Relaxed crystal structures

MgCo2B2 (I4/mmm), no spin, relaxed in r2SCAN:
{"group": "I4/mmm", "cell": {"a": 3.435, "c": 8.158}, "sites": [["Mg", "2a", 0, 0, 0], ["Co", "4d", 0, 0.5, 0.25], ["B", "4e", 0, 0, 0.3811]]}

Pr2Co2Al (Immm), relaxed in r2SCAN:
{"group": "Immm", "cell": {"a": 4.304, "b": 5.159, "c": 9.452}, "sites": [["Pr", "4i", 0, 0, 0.3082], ["Co", "4g", 0, 0.2659, 0], ["Al", "2b", 0, 0.5, 0.5]]}

Pr2Co2Al (Immm), no spin, relaxed in r2SCAN:
{"group": "Immm", "cell": {"a": 4.077, "b": 5.485, "c": 8.983}, "sites": [["Pr", "4i", 0, 0, 0.2972], ["Co", "4g", 0, 0.2878, 0], ["Al", "2b", 0, 0.5, 0.5]]}

Pr2Co2Al (Immm), relaxed in PBEsol:
{"group": "Immm", "cell": {"a": 3.985, "b": 5.485, "c": 8.877}, "sites": [["Pr", "4i", 0, 0, 0.2993], ["Co", "4g", 0, 0.2785, 0], ["Al", "2b", 0, 0.5, 0.5]]}

Ho2Co2Ga (Immm), relaxed in r2SCAN:
{"group": "Immm", "cell": {"a": 4.242, "b": 5.011, "c": 8.61}, "sites": [["Ho", "4i", 0, 0, 0.3063], ["Co", "4g", 0, 0.2652, 0], ["Ga", "2b", 0, 0.5, 0.5]]}

PrCo2As2 (I4/mmm), relaxed in r2SCAN:
{"group": "I4/mmm", "cell": {"a": 4.049, "c": 10.242}, "sites": [["Pr", "2a", 0, 0, 0], ["Co", "4d", 0, 0.5, 0.25], ["As", "4e", 0, 0, 0.3617]]}

ErCo2Si2 (I4/mmm), relaxed in r2SCAN:
{"group": "I4/mmm", "cell": {"a": 3.828, "c": 9.656}, "sites": [["Er", "2a", 0, 0, 0], ["Co", "4d", 0, 0.5, 0.25], ["Si", "4e", 0, 0, 0.3718]]}
